Relaxed structures: amorphous SiO2/HfO2 with an oxide layer of 50% B and 50% Ge

Each slab has the added oxide between SiO2 below and HfO2 above. Learned potentials melted, quenched and relaxed it. DFT then relaxed only its middle, for up to 12 steps.

A slab (B4Ge4Hf24O110Si24), relaxed in r2SCAN:
166
Lattice="10.5 0 0 0 10.5 0 0 0 29" pbc="T T F"
O 3.967 4.629 5.165
O 3.258 1.998 5.401
O 1.226 3.705 5.457
O 4.621 7.228 5.498
Si 2.859 3.557 5.76
O 6.643 5.344 5.828
Si 5.016 5.669 5.912
O 9.648 1.973 6.229
O 9.304 4.615 6.208
O 6.356 9.007 6.163
O 3.869 9.921 6.217
O 8.404 7.239 6.266
Si 10.417 3.417 6.439
Si 4.815 8.59 6.432
O 8.76 9.915 6.39
Si 3.644 0.997 6.647
Si 8.084 5.656 6.593
Si 7.81 8.662 6.795
Si 8.967 0.831 7.178
O 5.014 1.647 7.236
O 2.965 3.715 7.372
O 4.716 5.544 7.49
O 7.546 1.38 7.736
O 2.458 1.23 7.79
O 0.539 3.223 7.958
O 4.599 8.04 7.962
O 2.336 6.853 8.146
O 8.011 5.58 8.222
Si 2.073 2.758 8.324
Si 6.07 1.26 8.383
Si 3.93 6.607 8.388
O 7.625 8.585 8.428
O 9.85 0.458 8.472
O 5.637 10.237 8.751
O 10.43 6.488 8.946
O 0.984 8.976 9.037
Si 1.223 7.404 9.193
Si 9.038 5.796 9.452
Si 6.535 9.12 9.532
O 6.05 2.246 9.624
Si 0.037 10.122 9.673
O 2.426 2.953 9.902
O 4.031 6.093 9.902
O 9.278 4.376 10.221
O 5.634 8.075 10.38
O 8.257 6.715 10.531
O 9.698 9.099 10.597
O 1.767 7.245 10.711
O 7.331 9.851 10.737
O 0.496 0.767 10.77
Si 5.92 2.548 11.198
Si 3.051 6.398 11.164
Si 3.045 3.502 11.309
O 4.657 3.552 11.298
O 7.297 3.24 11.686
Si 8.789 3.875 11.696
O 2.506 4.982 11.664
Si 8.572 9.439 11.684
O 5.581 1.181 11.969
Si 5.401 7.785 11.972
Si 8.023 6.638 12.134
Si 10.288 1.19 12.2
O 9.854 2.763 12.216
O 3.911 7.22 12.242
O 8.946 0.299 12.457
O 6.438 6.63 12.454
O 8.724 5.247 12.629
O 2.581 2.708 12.656
O 8.513 8.12 12.66
O 5.626 9.143 12.799
O 3.409 0.019 12.94
Si 5.033 0.13 13.065
O 0.692 0.771 13.461
Ge 2.22 0.373 14.148
Ge 3.057 3.193 14.29
O 4.815 3.316 14.319
O 5.449 0.59 14.522
O 2.139 4.603 14.801
O 2.079 9.37 15.034
O 2.612 1.739 15.192
B 5.264 3.34 15.631
O 9.018 6.595 15.622
O 1.655 7.182 15.711
O 7.869 9.916 15.749
B 1.371 8.53 15.808
O 6.382 2.653 16.075
B 9.157 5.339 16.135
Ge 1.609 5.517 16.173
Hf 6.247 0.451 16.289
O 8.164 4.484 16.358
O 4.441 3.987 16.509
Hf 8.813 8.372 16.468
O 10.465 4.886 16.577
O 0.361 9.019 16.661
O 4.911 9.63 16.88
Hf 7.552 3.249 17.801
O 2.189 5.09 17.798
O 7.41 8.324 17.831
O 4.848 1.714 17.996
O 7.255 1.102 18.125
O 9.459 2.286 18.056
O 5.117 6.838 18.139
O 9.802 7.481 18.223
O 2.095 2.514 18.382
Hf 3.969 3.481 18.354
O 2.273 7.935 18.384
Hf 4.332 8.637 18.416
Hf 0.367 3.652 18.571
Ge 0.635 8.604 18.661
O 6.042 4.162 18.838
O 8.854 4.58 18.923
B 7.356 9.09 18.938
O 0.639 10.28 19.207
O 6.092 9.448 19.422
O 8.473 9.643 19.515
O 3.677 10.254 19.55
Hf 9.082 1.03 19.648
Hf 5.638 0.977 19.663
Hf 2.231 1.063 19.814
Hf 5.618 5.953 19.772
Hf 2.333 6.259 19.764
Hf 9.3 6.261 19.819
O 3.783 4.888 19.875
O 0.629 5.082 19.937
O 0.349 2.214 20.241
O 7.436 6.928 20.217
O 7.443 2.06 20.308
O 3.972 2.22 20.294
O 4.002 7.425 20.33
O 0.558 7.612 20.282
O 2.211 0.996 21.927
O 5.708 0.998 21.926
O 9.207 0.996 21.923
O 2.211 6.246 21.926
O 5.704 6.247 21.928
O 9.209 6.245 21.923
O 2.212 3.523 22.119
O 5.706 3.524 22.12
O 9.211 3.521 22.118
O 2.212 8.773 22.119
O 5.707 8.774 22.117
O 9.209 8.773 22.118
Hf 0.461 2.407 22.406
Hf 3.959 2.406 22.41
Hf 7.458 2.407 22.407
Hf 0.459 7.658 22.405
Hf 3.959 7.656 22.409
Hf 7.458 7.658 22.407
Hf 2.211 4.992 23.509
Hf 5.708 4.992 23.512
Hf 9.21 4.993 23.506
Hf 2.212 10.242 23.51
Hf 5.71 10.243 23.51
Hf 9.21 10.245 23.507
O 0.456 1.038 23.88
O 3.963 1.037 23.886
O 7.461 1.037 23.882
O 0.462 3.845 23.933
O 3.958 3.842 23.941
O 7.459 3.843 23.933
O 0.456 6.287 23.876
O 3.959 6.285 23.884
O 7.461 6.284 23.877
O 0.462 9.097 23.931
O 3.96 9.094 23.937
O 7.458 9.095 23.933

A slab (B4Ge4Hf24O110Si24), relaxed in r2SCAN:
166
Lattice="10.5 0 0 0 10.5 0 0 0 29" pbc="T T F"
O 2.502 4.258 5.093
O 5.231 5.897 5.315
O 10.445 3.09 5.511
Si 3.899 4.96 5.742
O 7.493 2.953 5.936
O 7.966 6.501 5.971
Si 1.437 3.488 6.106
O 4.702 3.563 6.07
Si 9.06 3.06 6.451
Si 6.396 6.218 6.459
O 0.376 6.528 6.484
O 3.147 6.063 6.715
O 2.119 2.193 6.77
Si 6.14 3.351 6.819
Si 9.309 6.097 6.854
O 9.16 4.525 7.096
O 5.918 7.503 7.314
O 6.425 4.864 7.396
Si 1.668 5.991 7.405
O 9.197 1.808 7.485
O 1.319 4.409 7.466
O 5.834 2.175 7.889
O 3.481 0.656 8.134
O 5.696 10.062 8.053
Si 2.323 1.757 8.322
O 9.209 6.753 8.303
Si 6.169 8.598 8.474
Si 5.029 0.92 8.553
O 7.749 8.847 8.665
O 0.892 1.212 8.844
O 1.892 6.64 8.885
Si 9.854 1.72 8.967
O 9.98 3.295 9.303
O 2.967 2.82 9.427
Si 8.81 7.832 9.439
O 5.271 8.461 9.849
O 10.341 8.072 10.028
O 5.272 0.763 10.142
O 9.095 1.002 10.196
Si 0.849 6.766 10.209
O 5.319 3.541 10.485
Si 9.481 4.161 10.545
O 7.863 4.41 10.479
O 10.342 5.506 10.511
O 7.893 7.44 10.726
Si 3.745 3.253 10.807
Si 5.143 9.787 10.834
Si 6.704 3.608 11.308
O 3.151 4.635 11.406
O 1.709 6.779 11.58
O 3.709 9.894 11.579
Si 8.838 1.7 11.679
O 7.275 2.133 11.705
O 9.679 3.121 11.806
O 6.441 9.579 11.791
O 3.66 2.09 11.933
Si 7.135 8.123 11.993
O 1.493 0.806 12.343
Si 3.097 0.653 12.432
Si 2.726 5.82 12.427
O 6.053 7.087 12.549
O 6.414 4.381 12.691
O 9.27 0.698 12.855
O 3.773 6.871 13.003
O 8.288 8.356 13.112
Ge 0.327 0.575 13.643
B 5.042 7.074 13.554
O 2.192 5.032 13.779
B 8.682 7.358 13.91
O 3.603 0.375 13.953
Si 6.798 5.181 14.009
O 8.132 6.103 13.967
O 0.866 9.605 14.345
O 5.424 5.923 14.548
O 5.093 8.208 14.524
O 9.749 7.617 14.725
O 0.313 1.848 14.866
O 7.363 3.984 15.034
Ge 4.181 9.661 15.034
Si 1.947 4.722 15.335
O 0.349 5.013 15.567
O 2.166 3.231 15.926
Ge 10.18 6.536 15.971
O 3.097 8.551 15.957
O 5.367 10.466 16.011
Si 1.209 1.917 16.232
Hf 1.057 9.387 16.308
O 2.109 0.596 16.427
O 2.864 5.641 16.383
Hf 4.583 7.017 16.479
O 9.746 10.239 16.47
Ge 6.945 3.7 16.646
O 6.593 7.189 16.584
O 5.453 4.721 16.934
O 8.707 6.084 16.897
O 5.693 2.47 17.043
O 0.631 7.411 17.111
B 4.861 3.538 17.353
B 7.482 6.666 17.376
O 0.351 2.053 17.653
Hf 5.98 10.369 17.853
O 8.024 3.769 18.019
O 4.745 8.728 17.968
O 3.793 3.462 18.16
O 7.76 9.208 18.235
Hf 9.391 0.116 18.326
O 7.551 1.181 18.415
O 0.676 4.574 18.449
O 4.3 6.386 18.489
O 0.71 9.645 18.455
Hf 2.615 5.231 18.578
O 7.384 6.424 18.737
Hf 9.374 5.277 18.783
O 4.992 0.797 19.273
Hf 0.743 2.64 19.636
O 2.175 6.84 19.641
Hf 4.088 8.042 19.731
Hf 7.731 2.59 19.805
O 9.669 6.896 19.808
Hf 0.777 8.271 19.838
O 2.257 1.494 19.854
O 9.588 1.538 19.909
Hf 4.035 2.331 19.926
Hf 7.823 8.083 19.866
O 5.944 3.444 20.254
O 2.507 4.039 20.271
O 9.253 4.011 20.297
O 5.956 8.79 20.337
O 9.398 9.33 20.312
O 2.559 9.193 20.365
O 0.696 2.708 21.964
O 4.193 2.708 21.965
O 7.695 2.71 21.964
O 0.697 7.958 21.966
O 4.195 7.958 21.967
O 7.699 7.959 21.966
O 0.702 5.235 22.161
O 4.2 5.234 22.161
O 7.701 5.237 22.158
O 0.7 10.484 22.16
O 4.199 10.484 22.161
O 7.7 10.485 22.158
Hf 5.95 4.121 22.448
Hf 9.45 4.122 22.448
Hf 5.949 9.372 22.45
Hf 2.45 4.12 22.45
Hf 2.449 9.37 22.452
Hf 9.449 9.371 22.451
Hf 0.7 1.457 23.548
Hf 4.2 1.457 23.549
Hf 7.701 1.457 23.547
Hf 0.702 6.706 23.551
Hf 4.202 6.705 23.551
Hf 7.702 6.706 23.55
O 2.446 2.75 23.923
O 5.947 2.751 23.919
O 9.447 2.751 23.92
O 2.447 7.999 23.926
O 5.948 8.001 23.922
O 9.45 8.001 23.924
O 2.451 0.308 23.975
O 5.952 0.309 23.974
O 9.45 0.309 23.974
O 2.453 5.558 23.976
O 5.953 5.559 23.974
O 9.451 5.559 23.974

A slab (B4Ge4Hf24O110Si24), relaxed in r2SCAN:
166
Lattice="10.5 0 0 0 10.5 0 0 0 29" pbc="T T F"
O 4.016 4.548 5.312
O 1.372 5.433 5.431
O 9.2 5.596 5.384
O 5.059 8.904 5.393
O 6.581 5.103 5.518
O 3.246 7.139 5.492
O 7.426 7.683 5.557
O 7.062 10.428 5.63
O 5.934 2.507 5.676
O 8.515 2.015 5.779
O 2.529 9.743 5.77
Si 2.9 5.617 5.899
O 0.161 3.307 5.952
Si 5.436 4.038 5.984
Si 7.759 6.128 5.966
O 0.315 0.647 6.082
Si 0.003 4.905 6.105
Si 3.629 8.592 6.063
Si 6.535 8.962 6.059
Si 7.073 1.446 6.21
Si 9.963 1.967 6.482
Si 1.467 10.311 6.855
O 2.956 5.472 7.525
O 5.168 4.098 7.599
O 7.894 6.068 7.577
O 0.84 8.974 7.574
O 10.377 5.223 7.704
O 3.792 8.636 7.699
O 6.391 8.9 7.698
O 7.075 1.338 7.828
O 2.117 0.875 7.929
O 9.82 1.981 8.102
O 5.305 6.587 8.058
Si 4.356 5.309 8.323
O 4.625 1.343 8.408
Si 5.158 8.145 8.441
Si 9.157 5.873 8.557
Si 10.465 8.777 8.93
O 9.364 9.971 8.944
O 9.722 7.353 8.986
Si 3.14 1.336 9.078
Si 6.186 1.586 9.125
Si 9.153 1.029 9.362
O 2.789 2.782 9.75
O 4.023 5.119 9.867
O 7.605 1.165 9.999
O 8.664 5.181 9.951
O 5.177 8.453 9.977
O 5.757 2.811 10.063
O 3.038 0.231 10.242
O 1.004 8.912 10.173
O 10.107 1.292 10.66
Si 3.216 4.008 10.731
Si 2.099 9.698 11.061
O 1.935 4.675 11.433
Si 8.319 4.923 11.521
Si 4.798 8.571 11.528
Si 5.771 3.18 11.639
O 3.171 8.677 11.71
O 6.82 4.382 11.793
O 4.237 3.607 11.938
O 5.533 9.945 11.975
O 9.323 3.776 12.057
O 1.325 0.014 12.217
Si 0.069 1.033 12.192
O 5.251 7.28 12.343
O 8.43 6.223 12.5
O 6.127 1.942 12.584
B 10.495 3.662 12.74
B 1.75 5.206 12.708
O 0.57 2.436 12.851
O 9.434 0.359 13.13
Si 5.756 0.49 13.175
O 0.598 4.768 13.326
O 2.59 6.08 13.283
Hf 4.211 6.921 14.015
O 7.008 0.057 14.091
O 4.422 0.57 14.082
Ge 8.105 6.352 14.211
Si 8.482 0.618 14.402
O 4.003 8.758 14.551
O 8.548 2.223 14.666
O 6.43 6.596 14.688
B 3.701 10.078 14.688
O 9.27 7.403 14.913
O 8.599 5.002 15.399
O 6.192 3.795 15.457
O 2.658 10.479 15.455
Ge 7.845 3.388 15.729
O 4.096 5.971 15.782
O 8.862 10.328 15.764
Hf 10.409 6.522 16.328
O 1.3 7.928 16.324
Hf 5.813 5.537 16.394
O 0.651 4.74 16.732
Ge 1.819 9.549 16.661
O 0.461 0.172 16.829
B 9.66 10.299 16.848
O 7.958 2.751 17.347
O 6.567 6.746 17.872
O 9.446 7.121 17.958
O 5.601 4.41 18.136
O 2.724 9.659 18.128
O 9.137 9.87 18.059
O 6.307 9.562 18.252
Hf 0.863 3.678 18.391
O 2.66 4.768 18.41
Hf 7.755 8.269 18.53
O 9.435 4.553 18.633
O 2.249 2.162 18.778
Hf 4.056 3.311 18.756
Ge 8.359 3.096 19.041
O 10.002 2.186 19.137
O 4.647 1.494 19.263
Hf 2.746 0.299 19.689
O 7.677 1.556 19.737
Hf 6.074 5.752 19.739
Hf 6.066 0.195 19.796
O 4.421 6.83 19.843
O 0.953 7.106 19.842
Hf 9.523 0.363 19.856
Hf 9.747 6.089 19.884
Hf 2.618 6.058 19.962
O 7.832 6.915 20.081
O 7.583 4.202 20.258
O 0.877 4.547 20.289
O 7.933 9.549 20.317
O 0.852 10.143 20.253
O 4.35 4.284 20.393
O 4.328 9.738 20.405
O 2.59 0.342 21.979
O 6.093 0.341 21.977
O 9.589 0.341 21.982
O 2.591 5.59 21.967
O 6.093 5.591 21.967
O 9.591 5.59 21.966
O 2.591 3.061 22.166
O 6.088 3.062 22.167
O 9.589 3.062 22.168
O 2.591 8.316 22.171
O 6.09 8.314 22.17
O 9.591 8.315 22.172
Hf 0.841 4.176 22.448
Hf 7.839 4.176 22.449
Hf 4.34 4.175 22.451
Hf 0.841 9.429 22.464
Hf 4.341 9.427 22.461
Hf 7.84 9.428 22.462
Hf 2.59 1.592 23.561
Hf 6.09 1.59 23.56
Hf 9.589 1.594 23.562
Hf 2.59 6.837 23.553
Hf 6.09 6.837 23.553
Hf 9.59 6.836 23.553
O 0.841 0.296 23.938
O 4.344 0.293 23.935
O 7.838 0.295 23.938
O 0.84 5.541 23.923
O 4.341 5.541 23.924
O 7.843 5.542 23.923
O 0.84 2.737 23.978
O 4.338 2.735 23.981
O 7.838 2.737 23.979
O 0.84 7.982 23.982
O 4.339 7.981 23.983
O 7.838 7.982 23.982

A slab (B4Ge4Hf24O110Si24), relaxed in r2SCAN:
166
Lattice="10.5 0 0 0 10.5 0 0 0 29" pbc="T T F"
O 6.726 3.791 5.182
O 4.233 2.712 5.252
O 1.91 1.123 5.641
O 9.252 4.657 5.678
O 4.84 5.424 5.846
Si 5.255 3.833 5.867
O 0.233 6.815 5.995
O 0.331 9.541 6.017
Si 3.357 1.663 6.168
Si 7.985 3.82 6.21
O 4.16 0.255 6.396
O 8.288 2.269 6.529
O 8.543 8.26 6.471
Si 10.364 5.351 6.633
Si 10.164 8.204 6.63
Si 1.011 0.326 6.743
O 1.026 4.237 6.776
O 6.202 9.382 6.87
O 4.175 7.852 7.002
Si 4.406 6.244 7.212
Si 4.647 9.438 7.249
O 10.489 1.35 7.448
O 2.946 2.609 7.449
O 5.408 3.419 7.464
Si 7.622 9.087 7.524
O 7.623 4.59 7.6
O 3.037 5.492 7.602
Si 8.918 1.454 7.767
Si 2.288 4.052 7.777
O 8.337 10.475 7.86
O 1.908 10.267 7.967
O 9.9 5.67 8.166
O 10.433 8.205 8.244
O 5.475 5.844 8.42
Si 6.268 4.406 8.453
O 4.267 9.809 8.79
O 7.386 8.302 8.909
O 8.599 2.178 9.164
Si 10.288 6.881 9.172
O 1.884 3.879 9.309
Si 2.752 10.125 9.357
O 6.593 3.756 9.883
O 1.114 6.322 9.911
O 2.16 8.847 10.168
O 9.208 7.164 10.345
Si 7.744 2.734 10.421
Si 7.889 8.092 10.41
O 2.728 0.818 10.497
Si 1.651 4.917 10.5
O 8.225 9.552 11.047
O 7.037 1.477 11.155
O 6.682 7.397 11.237
O 3.037 5.155 11.284
O 8.642 3.486 11.522
O 0.659 4.152 11.491
O 4.013 7.7 11.58
O 5.685 9.785 11.639
Si 2.539 8.395 11.685
Si 7.135 0.004 11.789
Si 5.485 8.206 11.979
Si 2.605 0.79 12.155
O 1.38 7.445 12.28
Si 9.835 4.139 12.386
B 3.585 4.754 12.446
O 1.1 1.26 12.643
O 4.882 4.421 12.569
O 2.734 9.727 12.589
O 9.506 5.68 12.755
O 3.749 1.667 12.91
Ge 0.11 6.892 13.334
O 7.542 0.004 13.354
O 2.815 4.536 13.634
O 5.716 8.044 13.578
O 10.123 3.313 13.755
O 9.502 8.138 13.834
Hf 4.854 2.966 13.919
Ge 0.433 1.82 14.172
O 6.76 2.498 14.19
O 3.499 6.916 14.258
Ge 7.734 1.151 14.627
O 0.962 6.169 14.687
Si 5.028 7.102 14.657
Si 2.507 5.715 14.767
O 5.862 5.671 14.869
O 9.495 1.037 14.951
B 9.876 8.786 14.979
O 0.72 9.082 15.118
O 1.664 1.687 15.362
O 4.279 3.068 15.789
O 9.04 8.972 16.024
O 4.76 0.343 16.248
O 2.988 5.344 16.229
O 5.378 7.634 16.215
O 7.333 0.636 16.281
O 2.677 8.659 16.28
B 1.384 8.979 16.325
Ge 6.64 6.227 16.36
O 8.308 6.442 16.354
Hf 3.116 1.587 16.707
B 5.942 0.617 17.043
Hf 9.165 0.137 17.334
Hf 4.141 9.1 17.542
O 0.647 9.185 17.523
O 10.284 1.733 17.626
Hf 4.04 4.441 17.617
O 6.066 5.319 17.736
O 0.662 6.228 17.7
Hf 9.582 7.346 17.662
O 5.851 1.843 17.763
O 6.088 9.846 17.874
O 2.85 0.117 18.118
O 2.951 2.921 18.086
O 8.766 9.04 18.603
O 3.252 5.533 18.989
O 8.273 0.938 19.09
O 8.749 6.352 19.097
O 3.359 8.404 19.175
Hf 9.956 2.353 19.441
O 8.245 3.591 19.414
Hf 6.662 2.266 19.52
Hf 1.406 5.782 19.462
Hf 1.681 9.437 19.5
Hf 7.09 5.565 19.619
Hf 7.06 9.384 19.606
O 6.272 7.529 19.879
O 0.464 0.566 20.039
O 0.479 4.036 19.978
O 5.705 4.011 20.006
O 0.701 7.669 19.99
O 5.881 0.482 20.154
O 1.809 2.303 21.693
O 7.059 2.306 21.692
O 1.807 5.794 21.694
O 7.058 5.796 21.694
O 1.805 9.294 21.69
O 7.055 9.299 21.689
O 4.532 2.296 21.893
O 9.78 2.297 21.887
O 4.529 5.794 21.893
O 9.78 5.796 21.89
O 4.527 9.292 21.887
O 9.778 9.298 21.881
Hf 0.393 0.547 22.172
Hf 5.641 0.544 22.174
Hf 0.396 4.047 22.177
Hf 5.646 4.046 22.18
Hf 0.392 7.546 22.173
Hf 5.641 7.544 22.176
Hf 3.057 2.293 23.28
Hf 8.307 2.296 23.276
Hf 3.056 5.791 23.281
Hf 8.307 5.796 23.279
Hf 3.054 9.29 23.277
Hf 8.306 9.296 23.272
O 1.759 0.548 23.646
O 7.01 0.55 23.646
O 1.759 7.543 23.649
O 7.011 7.551 23.647
O 4.199 0.538 23.699
O 9.451 0.544 23.697
O 1.762 4.046 23.654
O 4.205 4.042 23.706
O 7.013 4.049 23.655
O 9.455 4.045 23.7
O 4.2 7.543 23.704
O 9.452 7.55 23.698

A slab (B4Ge4Hf24O110Si24), relaxed in r2SCAN:
166
Lattice="10.5 0 0 0 10.5 0 0 0 29" pbc="T T F"
O 2.177 1.953 5.06
O 4.917 3.121 5.322
O 10.025 1.533 5.478
O 7.594 2.522 5.574
O 1.139 9.95 5.58
O 7.888 10.375 5.707
Si 1.027 1.058 5.838
Si 3.613 2.255 5.833
O 4.228 0.771 6.007
Si 8.544 1.323 6.123
O 7.317 7.693 6.104
Si 6.32 3.353 6.159
O 6.665 4.953 6.166
O 0.892 7.412 6.319
O 9.104 5.886 6.44
O 3.289 8.769 6.458
Si 1.653 8.799 6.627
O 0.946 4.78 6.661
Si 7.544 6.204 6.747
Si 7.343 9.203 6.707
Si 0.102 6.146 6.968
Si 4.272 9.977 6.976
O 3.107 3.1 7.133
O 5.803 9.532 7.099
O 1.308 1.248 7.444
O 6.145 2.661 7.637
Si 2.081 4.221 7.668
O 8.712 1.345 7.767
O 3.034 5.487 8.024
O 8.376 9.32 7.987
O 1.35 9.315 8.169
O 7.179 6.339 8.325
O 3.615 0.023 8.361
O 10.498 6.438 8.548
Si 2.012 0.276 8.555
Si 8.544 0.18 8.891
O 1.487 3.63 9.048
Si 6.082 3.083 9.198
O 5.381 4.663 9.348
Si 3.841 5.6 9.402
O 4.78 6.914 9.519
Si 6.245 6.174 9.606
O 9.842 10.288 9.746
O 7.573 3.333 9.796
O 7.511 0.771 9.965
O 1.596 0.869 10.002
O 5.173 2.12 10.084
Si 0.036 6.626 10.162
Si 1.519 4.204 10.569
O 2.947 5.093 10.603
O 0.185 5.104 10.704
O 9.186 7.311 10.691
Si 0.177 0.673 10.818
Si 8.014 2.104 10.834
O 1.311 7.426 10.783
O 6.897 6.288 11.032
O 9.61 1.95 11.073
Si 5.418 1.578 11.648
O 1.615 3.168 11.766
Si 8.006 7.265 11.795
O 5.635 0.013 11.92
O 6.911 2.227 12.013
O 7.391 8.721 11.993
O 0.522 10.38 12.14
O 4.019 1.956 12.31
Ge 1.625 7.295 12.544
O 3.249 7.816 12.855
Si 6.507 9.658 13.006
O 1.444 5.699 13.144
O 8.436 6.648 13.193
B 0.205 9.692 13.305
Ge 1.636 3.9 13.401
O 0.491 8.333 13.378
O 3.385 4.022 13.672
O 10.435 3.724 13.75
O 5.689 4.354 13.843
O 5.417 8.78 13.83
O 3.079 10.239 13.795
Ge 3.474 1.447 13.909
Si 3.813 8.82 14.007
O 7.411 10.457 14.041
B 4.399 4.727 14.196
O 7.965 3.987 14.34
O 10.108 10.298 14.326
O 1.928 2.164 14.466
B 8.874 6.992 14.482
B 6.668 4 14.715
O 4.914 1.588 14.837
Si 9.46 4.361 14.846
O 4.241 5.814 14.991
O 9.55 5.967 15.1
O 8.566 8.142 15.109
O 3.469 8.346 15.545
Hf 8.609 10.071 15.614
O 6.335 3.713 16.039
O 9.891 3.684 16.249
Ge 3.756 6.821 16.296
O 3.35 3.221 16.549
O 6.844 0.676 16.746
O 10.344 0.7 16.745
Hf 1.559 1.912 16.676
O 3.209 0.738 16.821
Hf 5.082 2.005 16.756
O 2.389 6.28 17.289
O 5.107 6.528 17.444
O 8.513 5.969 17.675
O 8.583 9.23 17.719
Hf 6.739 4.799 17.786
O 1.289 3.588 17.964
O 1.586 9.164 18.104
Hf 3.146 4.343 18.187
Hf 9.841 4.301 18.153
O 5.013 9.256 18.181
O 5.113 3.754 18.319
O 8.075 3.536 18.503
Hf 3.274 10.271 18.647
Hf 10.292 10.328 18.61
Hf 6.834 10.367 18.588
O 1.512 1.201 18.744
O 5.028 1.233 18.747
O 8.572 0.95 19.06
Hf 8.578 7.396 19.139
Hf 1.616 7.417 19.191
Hf 5.095 7.521 19.306
O 10.457 5.825 19.393
O 3.281 5.885 19.54
O 6.645 5.896 19.501
O 10.257 8.4 19.564
O 6.921 8.456 19.569
O 3.279 8.419 19.757
O 3.184 3.27 20.106
O 10.226 3.24 20.165
O 3.232 0.702 20.577
O 6.639 0.65 20.598
O 10.43 0.655 20.613
O 6.733 3.148 20.566
Hf 1.474 2.139 20.725
Hf 5.014 2.179 20.726
Hf 8.452 2.161 20.711
O 1.498 6.668 21.21
O 5 6.668 21.205
O 8.512 6.664 21.209
Hf 3.269 5.134 21.407
Hf 6.774 5.132 21.407
Hf 10.269 5.131 21.409
O 1.518 4.145 21.906
O 5.019 4.148 21.904
O 8.518 4.141 21.914
O 1.502 9.239 21.887
O 5.008 9.24 21.875
O 8.502 9.235 21.89
Hf 3.25 10.34 22.424
Hf 6.751 10.339 22.436
Hf 10.248 10.337 22.434
O 1.508 1.175 22.589
O 5.007 1.175 22.591
O 8.509 1.171 22.607
Hf 1.505 7.571 23.016
Hf 5.006 7.576 23.011
Hf 8.508 7.567 23.017
O 3.259 6.32 23.148
O 6.759 6.322 23.145
O 10.259 6.316 23.154
O 3.261 8.762 23.727
O 6.748 8.76 23.736
O 10.255 8.757 23.736
